Relaxed structures from a DFT study of F on C's site at the Si core of the basal 30° Shockley partial in SiC (P63mc)

They can include metastable forms and reference structures, such as a clean host or a free molecule. Learned potentials proposed many of the starting structures, and made any amorphous part.

The defect in the dipole's cell (C447FSi448, net moment 1 μB), relaxed in r2SCAN:
896
Lattice="19.1785 -20.1684 -0.681 18.2296 20.1684 0.7312 0 0 12.3107" pbc="T T T"
Si 11.869 0.265 0.044
C 19.052 -2.833 0.15
C 24.389 -2.775 0.116
Si 20.816 -2.197 0.12
C 15.395 -0.33 0.08
C 17.27 -17.956 0.198
Si 20.835 -17.333 0.202
C 20.894 -5.352 0.239
Si 19.103 -4.728 0.225
Si 15.491 -2.219 0.188
C 15.552 -15.433 0.286
C 20.887 -15.442 0.254
Si 19.113 -14.809 0.264
C 19.14 -12.913 0.293
C 24.501 -12.927 0.322
Si 15.584 -12.287 0.323
Si 20.924 -12.29 0.296
C 15.591 -10.403 0.324
C 20.93 -10.399 0.307
Si 17.368 -9.772 0.303
Si 22.711 -9.763 0.331
C 17.36 -7.879 0.284
C 22.702 -7.862 0.324
Si 15.581 -7.26 0.297
Si 20.916 -7.244 0.286
C 15.561 -5.375 0.268
Si 13.781 -4.755 0.309
Si 24.471 -4.679 0.276
C 13.742 -2.862 0.273
Si 10.25 -2.318 0.336
C 13.805 -12.901 0.36
C 10.256 -10.39 0.422
C 26.287 -10.401 0.399
Si 12.035 -9.774 0.372
C 12.032 -7.892 0.354
Si 10.252 -7.285 0.415
Si 26.285 -7.181 0.43
C 10.248 -5.413 0.42
C 26.28 -5.238 0.415
Si 28.067 -9.759 0.47
C 28.062 -7.839 0.506
Si 8.478 -4.785 0.496
C 8.487 -2.907 0.537
C 31.65 -5.338 0.629
Si 29.859 -4.682 0.597
Si 8.668 0.247 0.594
C 3.221 -2.845 0.673
C 29.874 -2.784 0.677
Si 4.998 -2.222 0.655
Si 31.733 -2.185 0.729
C 5.074 -0.328 0.754
C 31.883 -0.293 0.848
Si 3.326 0.312 0.784
Si 35.423 0.322 0.848
Si 30.153 0.361 0.91
C 3.425 2.202 0.88
Si 7.05 2.787 0.944
C 8.848 2.114 0.993
C 30.204 2.254 1.016
Si 33.74 2.847 0.964
C 7.09 4.684 1.003
Si 5.303 5.338 0.971
F 27.038 -2.016 1.068
Si 28.48 2.975 1.127
Si 10.697 5.298 1.128
Si 32.017 5.377 1.065
C 10.689 7.213 1.133
Si 7.111 7.862 1.051
C 28.49 4.83 1.151
Si 26.709 5.42 1.224
C 26.707 7.298 1.221
Si 12.47 7.856 1.214
Si 28.487 7.905 1.164
C 12.46 9.758 1.229
Si 24.925 10.399 1.223
C 24.927 12.28 1.221
C 25.006 2.247 1.289
Si 23.228 2.86 1.348
C 12.497 4.684 1.261
C 23.184 4.75 1.305
Si 16.077 5.35 1.326
Si 21.405 5.37 1.331
C 16.051 7.246 1.286
C 21.383 7.263 1.303
Si 17.827 7.876 1.304
Si 23.153 7.896 1.277
C 17.816 9.765 1.296
C 23.148 9.775 1.262
Si 14.244 10.393 1.272
Si 19.595 10.399 1.293
C 14.245 12.296 1.297
C 19.601 12.292 1.303
Si 12.461 12.932 1.271
Si 17.825 12.915 1.316
Si 23.157 12.908 1.27
C 23.173 14.791 1.303
Si 21.41 15.43 1.343
Si 25.085 0.34 1.393
C 14.34 2.19 1.417
C 19.707 2.215 1.411
Si 12.524 2.786 1.353
Si 17.918 2.836 1.416
C 17.865 4.726 1.352
C 17.85 14.805 1.35
Si 16.078 15.439 1.355
C 16.133 17.334 1.417
Si 17.923 17.964 1.429
C 23.35 -0.298 1.493
Si 19.808 0.32 1.517
C 18.004 19.859 1.505
C 18.06 -0.322 1.562
Si 14.452 0.298 1.594
C 19.931 -17.959 1.727
Si 18.167 -17.328 1.745
C 16.395 -2.846 1.726
C 21.744 -2.822 1.678
Si 18.151 -2.21 1.677
Si 23.523 -2.179 1.673
C 12.663 -0.351 1.691
C 18.215 -15.439 1.797
Si 16.446 -14.804 1.825
Si 21.792 -14.816 1.803
C 21.818 -12.917 1.833
Si 18.251 -12.29 1.836
C 18.258 -10.402 1.841
Si 20.037 -9.769 1.841
C 14.693 -7.88 1.845
C 20.028 -7.873 1.826
Si 18.246 -7.253 1.815
C 18.224 -5.365 1.776
C 23.579 -5.336 1.817
Si 16.44 -4.739 1.788
Si 21.783 -4.719 1.772
Si 12.828 -2.234 1.804
C 16.47 -12.912 1.854
Si 12.923 -12.274 1.909
Si 23.605 -12.295 1.858
C 12.926 -10.397 1.903
C 23.607 -10.399 1.877
Si 14.701 -9.771 1.865
Si 25.391 -9.762 1.927
C 25.384 -7.851 1.942
Si 12.912 -7.266 1.88
Si 23.595 -7.233 1.866
C 12.893 -5.379 1.864
Si 11.113 -4.758 1.942
C 11.067 -2.832 1.95
Si 9.363 -9.774 1.97
C 9.361 -7.899 1.959
Si 7.588 -7.277 2.02
C 7.597 -5.401 2.045
Si 28.952 -7.211 2.072
C 28.956 -5.293 2.117
Si 5.838 -4.751 2.107
Si 27.13 -4.643 2.08
Si 7.665 -2.259 2.119
Si 32.578 -4.72 2.186
C 5.876 -2.857 2.168
Si 2.349 -2.209 2.224
C 7.826 -0.368 2.197
C 32.636 -2.822 2.257
Si 34.437 -2.2 2.283
Si 29.186 -2.106 2.339
C 2.421 -0.314 2.301
Si 0.669 0.319 2.325
Si 6.025 0.286 2.282
Si 27.643 0.531 2.321
C 34.525 -0.304 2.377
Si 32.768 0.332 2.415
Si 4.344 2.819 2.436
C 29.317 -0.245 2.47
C 6.126 2.174 2.45
C 32.847 2.222 2.499
C 4.394 4.712 2.494
Si 9.781 2.727 2.623
Si 31.095 2.866 2.563
C 9.791 4.646 2.631
C 31.126 4.754 2.609
Si 8 5.309 2.566
C 8.007 7.221 2.594
C 27.625 2.356 2.686
Si 29.37 5.42 2.683
C 29.376 7.297 2.695
Si 9.791 7.85 2.663
C 9.784 9.756 2.694
Si 25.86 2.91 2.798
C 25.83 4.786 2.78
Si 13.394 5.33 2.801
Si 24.057 5.392 2.829
C 13.374 7.232 2.766
C 18.721 7.254 2.848
C 24.043 7.279 2.811
Si 15.153 7.866 2.814
Si 20.494 7.882 2.842
Si 25.817 7.902 2.767
C 15.142 9.76 2.814
C 20.485 9.769 2.829
C 25.814 9.776 2.753
Si 11.565 10.397 2.761
Si 16.924 10.394 2.833
Si 22.261 10.401 2.807
C 11.561 12.307 2.796
C 16.93 12.291 2.85
C 22.266 12.289 2.811
Si 15.15 12.916 2.844
Si 20.494 12.914 2.842
C 26.104 -0.356 2.922
C 11.607 2.135 2.895
C 22.36 2.223 2.904
Si 15.239 2.824 2.944
Si 20.58 2.844 2.935
C 15.19 4.713 2.865
C 20.529 4.733 2.881
Si 18.746 5.359 2.883
C 15.176 14.809 2.88
C 20.516 14.801 2.876
Si 18.749 15.435 2.898
Si 22.455 0.328 3.017
C 17.037 2.205 2.964
C 18.797 17.329 2.957
C 15.403 -0.334 3.124
C 20.705 -0.314 3.072
Si 17.15 0.31 3.076
C 19.056 -2.835 3.228
C 24.507 -2.827 3.22
Si 26.445 -2.335 3.217
Si 20.824 -2.202 3.197
C 17.271 -17.956 3.275
Si 20.836 -17.334 3.278
C 20.887 -15.444 3.332
Si 19.113 -14.81 3.341
C 15.562 -5.376 3.342
C 20.894 -5.357 3.317
Si 19.104 -4.73 3.303
C 13.743 -2.867 3.329
Si 15.492 -2.222 3.252
Si 11.791 0.254 3.292
C 15.553 -15.433 3.363
C 13.806 -12.902 3.437
C 19.139 -12.914 3.37
C 24.498 -12.927 3.399
Si 15.585 -12.287 3.4
Si 20.924 -12.292 3.373
C 15.591 -10.403 3.398
C 20.929 -10.401 3.384
Si 12.035 -9.774 3.448
Si 17.368 -9.772 3.379
Si 22.711 -9.768 3.409
C 12.032 -7.892 3.431
C 17.36 -7.88 3.359
C 22.702 -7.866 3.402
Si 15.581 -7.261 3.373
Si 20.916 -7.247 3.364
Si 13.782 -4.758 3.381
Si 24.47 -4.721 3.371
C 10.255 -10.389 3.5
C 26.284 -10.409 3.477
Si 28.07 -9.776 3.547
Si 10.251 -7.287 3.483
Si 26.271 -7.257 3.516
C 10.247 -5.416 3.49
C 26.247 -5.391 3.535
C 28.063 -7.869 3.585
Si 8.475 -4.791 3.584
C 8.474 -2.918 3.647
Si 10.228 -2.317 3.597
C 31.684 -5.356 3.706
Si 29.912 -4.703 3.678
C 3.221 -2.845 3.745
Si 5 -2.222 3.724
C 30.042 -2.814 3.808
Si 31.808 -2.184 3.833
C 5.083 -0.327 3.797
Si 3.33 0.311 3.841
Si 8.593 0.262 3.843
Si 35.427 0.322 3.927
C 31.88 -0.289 3.955
Si 30.126 0.372 4.025
C 3.428 2.201 3.955
Si 7.036 2.802 4.028
Si 33.742 2.848 4.043
Si 5.299 5.341 4.05
C 8.812 2.138 4.089
C 30.215 2.252 4.113
C 7.082 4.694 4.082
Si 32.019 5.377 4.143
Si 7.109 7.857 4.128
C 10.217 -0.507 4.159
Si 28.478 2.925 4.212
C 28.487 4.801 4.231
Si 10.699 5.297 4.202
C 10.689 7.211 4.209
Si 28.486 7.907 4.242
C 25.014 2.225 4.348
C 12.502 4.688 4.332
Si 26.713 5.412 4.301
C 26.709 7.293 4.298
Si 12.472 7.852 4.29
C 12.463 9.753 4.305
C 23.149 9.775 4.339
Si 14.248 10.389 4.349
Si 24.925 10.399 4.299
C 24.928 12.281 4.297
Si 12.474 12.92 4.348
Si 23.157 12.908 4.345
Si 25.15 0.307 4.431
Si 12.537 2.796 4.424
Si 23.237 2.849 4.418
C 17.864 4.724 4.429
C 23.188 4.742 4.381
Si 16.075 5.348 4.403
Si 21.408 5.367 4.407
C 16.051 7.245 4.364
C 21.385 7.26 4.381
Si 17.827 7.875 4.381
Si 23.154 7.894 4.353
C 17.816 9.764 4.373
Si 19.595 10.397 4.37
C 14.254 12.288 4.374
C 19.602 12.291 4.381
Si 17.827 12.914 4.394
C 17.854 14.804 4.428
C 23.173 14.791 4.376
Si 16.083 15.438 4.433
Si 21.41 15.431 4.418
C 23.381 -0.309 4.546
C 14.357 2.191 4.489
C 19.704 2.213 4.487
Si 17.915 2.834 4.493
C 16.138 17.334 4.496
Si 17.927 17.963 4.507
C 18.041 -0.321 4.641
Si 19.798 0.317 4.592
C 18.007 19.859 4.584
C 21.752 -2.827 4.748
Si 23.542 -2.194 4.718
C 12.847 -0.367 4.747
Si 14.536 0.297 4.655
C 19.935 -17.961 4.805
Si 18.169 -17.33 4.823
Si 21.78 -4.723 4.85
C 16.384 -2.843 4.803
Si 18.145 -2.21 4.752
C 18.216 -15.44 4.875
Si 16.447 -14.805 4.903
Si 21.788 -14.814 4.881
C 16.469 -12.911 4.932
C 21.814 -12.918 4.911
Si 18.25 -12.29 4.914
Si 23.602 -12.301 4.937
C 18.257 -10.402 4.918
Si 14.706 -9.777 4.943
Si 20.036 -9.77 4.919
C 14.704 -7.893 4.922
C 20.026 -7.874 4.904
Si 18.244 -7.254 4.893
C 12.927 -5.418 4.941
C 18.22 -5.365 4.853
C 23.569 -5.352 4.906
Si 16.435 -4.738 4.866
C 27.251 -2.795 4.932
Si 12.873 -2.261 4.877
Si 12.924 -12.273 4.986
C 12.927 -10.396 4.981
C 23.602 -10.407 4.957
Si 9.364 -9.77 5.048
Si 25.386 -9.78 5.014
C 9.364 -7.891 5.037
C 25.373 -7.883 5.035
Si 12.929 -7.286 4.958
Si 23.591 -7.245 4.951
Si 11.153 -4.838 5.016
Si 27.196 -4.708 5.04
C 11.167 -3.009 5.019
Si 7.587 -7.278 5.099
Si 28.969 -7.24 5.14
C 7.589 -5.406 5.125
C 28.986 -5.341 5.171
Si 5.828 -4.757 5.186
C 5.843 -2.871 5.247
Si 7.602 -2.252 5.201
Si 32.596 -4.725 5.267
Si 2.356 -2.209 5.302
Si 29.058 -2.165 5.278
C 7.615 -0.358 5.298
C 32.678 -2.831 5.352
Si 34.457 -2.201 5.373
C 2.44 -0.314 5.377
Si 0.678 0.317 5.403
Si 5.929 0.302 5.373
C 29.18 -0.27 5.524
C 34.538 -0.305 5.457
Si 32.786 0.335 5.489
C 6.101 2.187 5.531
Si 4.333 2.83 5.516
C 32.854 2.224 5.58
Si 31.102 2.87 5.643
C 4.387 4.718 5.572
Si 8.002 5.308 5.644
Si 9.8 2.74 5.69
C 9.797 4.652 5.708
C 31.13 4.756 5.689
C 8.007 7.219 5.673
Si 9.792 7.845 5.742
C 27.599 2.367 5.76
Si 29.373 5.421 5.752
C 13.372 7.229 5.846
C 29.377 7.297 5.769
Si 25.817 7.904 5.842
C 9.787 9.749 5.774
C 25.815 9.779 5.829
Si 11.57 10.387 5.838
C 10.245 -0.516 5.899
Si 25.841 2.914 5.863
C 15.188 4.712 5.946
C 25.823 4.789 5.855
Si 13.392 5.326 5.883
Si 24.053 5.395 5.904
C 18.721 7.254 5.925
C 24.042 7.281 5.888
Si 15.152 7.864 5.893
Si 20.494 7.882 5.918
C 15.142 9.757 5.892
C 20.485 9.769 5.906
Si 16.925 10.392 5.911
Si 22.261 10.402 5.883
C 11.573 12.292 5.871
C 16.933 12.288 5.928
C 22.268 12.291 5.888
Si 15.155 12.912 5.922
Si 20.495 12.914 5.92
C 25.965 -0.303 6.004
C 11.638 2.154 5.955
C 17.034 2.205 6.045
C 22.364 2.221 5.976
Si 15.235 2.823 6.024
Si 20.581 2.843 6.008
C 20.529 4.732 5.957
Si 18.746 5.359 5.959
C 15.187 14.803 5.959
C 20.518 14.801 5.954
Si 18.751 15.436 5.976
C 18.801 17.331 6.036
C 20.71 -0.315 6.138
Si 22.464 0.325 6.072
Si 27.6 0.547 6.122
C 15.393 -0.33 6.234
Si 11.869 0.265 6.199
Si 17.143 0.311 6.172
C 19.054 -2.835 6.3
C 24.443 -2.813 6.314
Si 15.49 -2.219 6.341
Si 20.822 -2.203 6.263
Si 26.222 -2.155 6.32
C 17.273 -17.956 6.355
Si 20.835 -17.334 6.358
C 15.554 -15.432 6.442
C 20.887 -15.444 6.41
Si 19.113 -14.81 6.419
C 19.139 -12.915 6.449
C 17.36 -7.88 6.438
Si 20.913 -7.248 6.442
C 15.56 -5.376 6.422
C 20.89 -5.357 6.395
Si 19.102 -4.73 6.379
Si 24.472 -4.71 6.436
C 13.741 -2.863 6.427
C 13.805 -12.901 6.516
C 24.5 -12.931 6.478
Si 15.584 -12.287 6.479
Si 20.923 -12.292 6.451
C 15.591 -10.403 6.479
C 20.928 -10.402 6.463
Si 12.036 -9.773 6.527
Si 17.368 -9.772 6.458
Si 22.709 -9.769 6.488
C 12.032 -7.892 6.509
C 22.697 -7.869 6.484
Si 15.581 -7.261 6.451
Si 13.78 -4.756 6.463
Si 10.249 -2.318 6.491
C 10.256 -10.39 6.577
C 26.287 -10.415 6.559
Si 28.069 -9.776 6.624
Si 10.252 -7.285 6.57
Si 26.278 -7.233 6.575
C 10.248 -5.413 6.575
C 26.274 -5.326 6.555
C 28.064 -7.865 6.658
Si 8.478 -4.785 6.651
Si 29.903 -4.706 6.737
C 8.486 -2.907 6.692
Si 8.667 0.247 6.749
C 31.679 -5.353 6.779
C 3.22 -2.846 6.83
C 29.964 -2.808 6.809
Si 4.998 -2.222 6.811
Si 31.772 -2.193 6.879
C 5.074 -0.328 6.909
Si 3.326 0.311 6.94
C 31.888 -0.296 7.009
Si 35.428 0.323 7.007
C 3.426 2.201 7.036
Si 30.149 0.344 7.074
C 8.848 2.114 7.148
Si 7.051 2.786 7.099
Si 33.743 2.848 7.123
Si 5.302 5.335 7.127
C 30.205 2.243 7.179
C 7.09 4.683 7.159
Si 32.019 5.378 7.222
Si 7.111 7.854 7.208
Si 28.482 2.972 7.282
C 28.492 4.828 7.305
Si 10.698 5.296 7.284
C 10.689 7.21 7.29
Si 28.487 7.906 7.318
C 24.998 2.252 7.433
C 12.497 4.683 7.416
Si 26.711 5.422 7.374
C 16.051 7.246 7.442
C 26.708 7.299 7.373
Si 12.472 7.851 7.37
Si 23.153 7.896 7.43
C 12.464 9.751 7.385
C 23.148 9.776 7.416
Si 14.248 10.388 7.427
Si 19.595 10.398 7.448
Si 24.925 10.399 7.378
C 24.927 12.28 7.376
Si 12.474 12.92 7.424
Si 23.157 12.908 7.425
Si 25.07 0.351 7.533
Si 12.524 2.785 7.508
Si 23.222 2.863 7.496
C 17.864 4.726 7.506
C 23.181 4.752 7.458
Si 16.076 5.349 7.481
Si 21.403 5.372 7.485
C 21.383 7.264 7.458
Si 17.827 7.875 7.459
C 17.817 9.764 7.451
C 14.254 12.289 7.451
C 19.603 12.291 7.458
Si 17.828 12.914 7.472
C 17.855 14.803 7.507
C 23.173 14.791 7.459
Si 16.086 15.437 7.514
Si 21.409 15.43 7.499
C 23.338 -0.299 7.641
C 14.341 2.189 7.572
C 19.704 2.215 7.561
Si 17.917 2.836 7.569
C 16.146 17.333 7.583
Si 17.93 17.963 7.59
C 18.055 -0.322 7.713
Si 14.452 0.298 7.749
Si 19.802 0.319 7.662
C 18.008 19.859 7.663
C 21.725 -2.825 7.829
Si 18.146 -2.211 7.826
Si 23.493 -2.183 7.803
C 12.663 -0.352 7.846
C 19.933 -17.96 7.884
Si 18.169 -17.328 7.902
C 18.221 -5.366 7.93
Si 16.438 -4.739 7.943
Si 21.776 -4.721 7.924
C 16.391 -2.846 7.878
C 27.213 -2.729 7.931
C 18.216 -15.439 7.953
Si 16.447 -14.804 7.981
Si 21.792 -14.817 7.959
C 16.47 -12.912 8.01
C 21.817 -12.918 7.989
Si 18.251 -12.29 7.992
Si 23.605 -12.297 8.014
C 18.258 -10.402 7.996
C 23.606 -10.401 8.034
Si 14.701 -9.77 8.02
Si 20.036 -9.769 7.997
C 14.693 -7.88 8
C 20.026 -7.874 7.982
Si 12.912 -7.266 8.036
Si 18.244 -7.254 7.971
Si 23.592 -7.236 8.025
C 12.893 -5.379 8.019
C 23.574 -5.34 7.976
Si 12.828 -2.234 7.959
Si 12.923 -12.273 8.064
C 12.926 -10.396 8.058
Si 9.363 -9.774 8.125
Si 25.39 -9.767 8.087
C 9.361 -7.898 8.114
C 25.381 -7.858 8.102
Si 11.113 -4.758 8.097
Si 27.187 -4.662 8.081
C 11.067 -2.832 8.105
Si 7.588 -7.276 8.175
Si 28.963 -7.226 8.214
C 7.597 -5.401 8.2
C 28.973 -5.319 8.239
Si 5.838 -4.751 8.263
Si 32.582 -4.722 8.343
C 5.876 -2.857 8.323
Si 7.665 -2.26 8.274
Si 29.054 -2.16 8.325
C 32.639 -2.825 8.418
Si 2.35 -2.209 8.382
Si 34.437 -2.2 8.445
C 7.826 -0.368 8.353
Si 6.026 0.286 8.438
C 2.422 -0.314 8.457
C 34.525 -0.305 8.535
Si 0.67 0.319 8.482
Si 27.63 0.557 8.479
C 29.268 -0.29 8.615
Si 32.767 0.331 8.571
C 6.126 2.174 8.606
Si 4.344 2.819 8.592
C 32.848 2.222 8.656
Si 31.094 2.864 8.719
C 4.394 4.711 8.65
Si 8.001 5.308 8.723
C 27.616 2.375 8.843
Si 9.781 2.727 8.778
C 9.791 4.645 8.787
C 31.126 4.753 8.765
Si 29.37 5.422 8.837
C 8.008 7.219 8.752
C 29.376 7.298 8.849
Si 9.792 7.848 8.82
Si 25.849 2.936 8.939
C 25.828 4.803 8.928
C 13.374 7.231 8.924
Si 25.817 7.904 8.921
C 9.786 9.754 8.853
C 25.814 9.777 8.908
Si 11.568 10.392 8.915
C 11.567 12.3 8.947
C 15.19 4.713 9.021
C 20.524 4.738 9.035
Si 13.395 5.329 8.958
Si 18.743 5.361 9.037
Si 24.052 5.401 8.981
C 18.719 7.256 9.004
C 24.041 7.284 8.966
Si 15.153 7.866 8.971
Si 20.491 7.885 8.996
C 15.142 9.759 8.971
C 20.484 9.771 8.984
Si 16.924 10.394 8.989
Si 22.261 10.402 8.961
C 16.931 12.291 9.006
C 22.266 12.29 8.966
Si 15.151 12.915 9
Si 20.494 12.914 8.998
C 15.178 14.808 9.037
C 20.516 14.8 9.033
C 26.032 -0.235 9.083
C 11.607 2.135 9.051
C 17.038 2.206 9.119
C 22.349 2.235 9.053
Si 15.239 2.824 9.099
Si 20.571 2.85 9.086
Si 18.749 15.435 9.056
C 18.799 17.329 9.118
C 20.686 -0.311 9.218
Si 17.149 0.31 9.23
Si 22.426 0.341 9.155
Si 20.798 -2.198 9.34
Si 26.219 -2.109 9.341
C 15.403 -0.334 9.279
C 17.271 -17.956 9.432
Si 20.837 -17.333 9.434
C 19.04 -2.835 9.379
C 24.432 -2.784 9.378
Si 15.491 -2.222 9.407
Si 11.792 0.254 9.448
C 15.553 -15.432 9.519
C 20.888 -15.443 9.488
Si 19.114 -14.809 9.497
C 19.14 -12.914 9.526
Si 20.925 -12.29 9.529
C 20.93 -10.399 9.54
Si 17.367 -9.772 9.535
C 17.36 -7.879 9.515
Si 15.581 -7.261 9.529
Si 20.914 -7.246 9.519
C 15.561 -5.375 9.498
C 20.891 -5.355 9.472
Si 13.782 -4.758 9.536
Si 19.099 -4.73 9.457
Si 24.47 -4.691 9.508
C 13.742 -2.867 9.484
C 13.806 -12.901 9.592
C 24.499 -12.924 9.555
Si 15.584 -12.287 9.555
C 15.591 -10.403 9.554
C 26.286 -10.402 9.635
Si 12.036 -9.773 9.604
Si 22.712 -9.764 9.565
C 12.032 -7.892 9.586
C 22.702 -7.863 9.561
Si 10.252 -7.287 9.638
Si 26.279 -7.21 9.646
C 10.247 -5.416 9.645
C 26.272 -5.299 9.614
C 10.255 -10.388 9.655
Si 28.068 -9.765 9.701
C 28.062 -7.851 9.734
Si 8.476 -4.791 9.74
Si 29.887 -4.694 9.816
C 8.474 -2.918 9.803
Si 10.229 -2.317 9.752
C 31.666 -5.347 9.857
C 3.222 -2.845 9.902
C 29.93 -2.798 9.889
Si 5 -2.222 9.88
Si 31.745 -2.184 9.958
C 5.084 -0.327 9.953
Si 3.33 0.311 9.997
Si 8.594 0.262 9.999
C 31.859 -0.29 10.1
Si 35.426 0.322 10.083
C 3.429 2.201 10.111
Si 30.1 0.357 10.163
C 8.813 2.138 10.244
Si 7.036 2.802 10.184
Si 33.741 2.848 10.198
C 7.082 4.694 10.238
Si 5.3 5.342 10.205
C 10.218 -0.507 10.314
C 30.204 2.245 10.259
Si 32.019 5.378 10.297
Si 7.11 7.861 10.286
Si 28.474 2.935 10.366
C 28.486 4.809 10.385
Si 10.699 5.298 10.359
C 10.689 7.213 10.367
Si 12.471 7.854 10.448
Si 28.486 7.908 10.397
C 24.982 2.308 10.492
C 12.503 4.689 10.488
C 23.174 4.766 10.536
Si 26.711 5.419 10.456
C 16.05 7.246 10.52
C 21.38 7.268 10.536
C 26.708 7.297 10.453
Si 17.826 7.876 10.537
Si 23.152 7.898 10.508
C 12.462 9.756 10.463
C 17.816 9.765 10.529
C 23.148 9.777 10.494
Si 14.246 10.391 10.505
Si 19.595 10.399 10.526
Si 24.926 10.4 10.455
C 14.249 12.293 10.529
C 19.601 12.292 10.537
C 24.928 12.281 10.453
Si 12.467 12.926 10.501
Si 23.158 12.908 10.501
C 23.174 14.791 10.532
Si 25.063 0.443 10.55
C 14.358 2.191 10.644
C 19.704 2.216 10.644
Si 12.537 2.796 10.58
Si 17.914 2.835 10.649
Si 23.211 2.885 10.569
C 17.863 4.725 10.585
Si 16.075 5.348 10.559
Si 21.399 5.379 10.562
Si 17.825 12.915 10.55
C 17.85 14.805 10.586
Si 16.077 15.439 10.592
Si 21.41 15.43 10.574
C 23.336 -0.274 10.688
Si 19.794 0.32 10.748
C 16.131 17.334 10.657
Si 17.923 17.964 10.666
C 18.005 19.859 10.741
C 18.04 -0.32 10.797
Si 14.537 0.297 10.811
C 21.707 -2.82 10.897
C 27.168 -2.711 10.936
Si 18.142 -2.209 10.909
Si 23.451 -2.159 10.851
C 12.848 -0.366 10.903
C 19.934 -17.96 10.96
Si 18.168 -17.329 10.979
C 18.216 -15.439 11.03
Si 21.79 -14.811 11.037
Si 18.243 -7.252 11.049
C 18.22 -5.363 11.01
Si 16.434 -4.737 11.022
Si 21.776 -4.717 11.001
C 16.382 -2.842 10.96
Si 12.874 -2.261 11.033
Si 16.446 -14.804 11.058
C 16.47 -12.911 11.087
C 21.817 -12.913 11.067
Si 12.923 -12.273 11.141
Si 18.251 -12.289 11.069
Si 23.606 -12.293 11.092
C 12.927 -10.395 11.136
C 18.258 -10.401 11.074
C 23.61 -10.394 11.112
Si 14.706 -9.776 11.098
Si 20.036 -9.768 11.075
C 14.704 -7.893 11.078
C 20.026 -7.872 11.06
Si 12.929 -7.286 11.114
Si 23.595 -7.226 11.102
C 12.927 -5.418 11.097
C 23.578 -5.329 11.051
Si 9.364 -9.77 11.204
Si 25.394 -9.752 11.165
C 9.364 -7.89 11.193
C 25.388 -7.832 11.182
Si 11.153 -4.837 11.171
Si 27.167 -4.633 11.158
C 11.168 -3.008 11.174
Si 7.587 -7.278 11.255
Si 28.955 -7.211 11.294
C 7.589 -5.406 11.281
C 28.955 -5.299 11.32
Si 5.828 -4.757 11.341
Si 32.569 -4.72 11.422
C 5.844 -2.87 11.403
Si 7.602 -2.252 11.356
Si 28.996 -2.129 11.403
C 32.62 -2.825 11.494
Si 2.356 -2.209 11.458
Si 34.427 -2.2 11.522
C 7.615 -0.358 11.454
C 2.439 -0.314 11.533
Si 5.929 0.303 11.529
C 34.528 -0.305 11.608
Si 0.677 0.317 11.558
Si 32.775 0.333 11.636
C 29.16 -0.251 11.674
C 6.101 2.188 11.686
C 32.849 2.223 11.732
Si 4.334 2.831 11.672
C 4.388 4.72 11.728
Si 9.8 2.74 11.846
Si 31.097 2.871 11.789
C 31.127 4.757 11.84
Si 8.002 5.31 11.799
C 8.008 7.222 11.829
C 27.592 2.386 11.913
C 9.796 4.653 11.864
Si 29.371 5.423 11.907
C 29.376 7.299 11.925
Si 9.791 7.852 11.898
C 9.784 9.761 11.93
Si 25.834 2.933 12.024
C 25.819 4.801 12.013
Si 13.392 5.327 12.039
C 13.372 7.23 12.002
C 24.04 7.286 12.044
Si 15.152 7.866 12.049
Si 25.816 7.905 11.999
C 15.14 9.76 12.049
C 25.815 9.78 11.986
Si 11.565 10.399 11.993
Si 22.261 10.402 12.04
C 11.56 12.309 12.026
C 22.267 12.291 12.044
Si 26.011 -1.974 12.126
C 10.245 -0.515 12.054
C 25.887 -0.167 12.061
C 11.638 2.154 12.11
C 22.362 2.234 12.136
C 15.188 4.713 12.102
C 20.527 4.736 12.114
Si 18.745 5.361 12.116
Si 24.049 5.403 12.061
C 18.72 7.255 12.081
Si 20.492 7.885 12.075
C 20.485 9.771 12.062
Si 16.922 10.395 12.067
C 16.927 12.292 12.084
Si 15.147 12.918 12.078
Si 20.494 12.915 12.075
C 15.169 14.81 12.115
C 20.517 14.802 12.11
Si 18.749 15.436 12.132
Si 22.455 0.34 12.237
C 17.035 2.206 12.202
Si 15.235 2.823 12.18
Si 20.579 2.848 12.167
C 18.8 17.331 12.192
C 20.707 -0.31 12.3
Si 17.145 0.311 12.331
Si 27.579 0.571 12.262
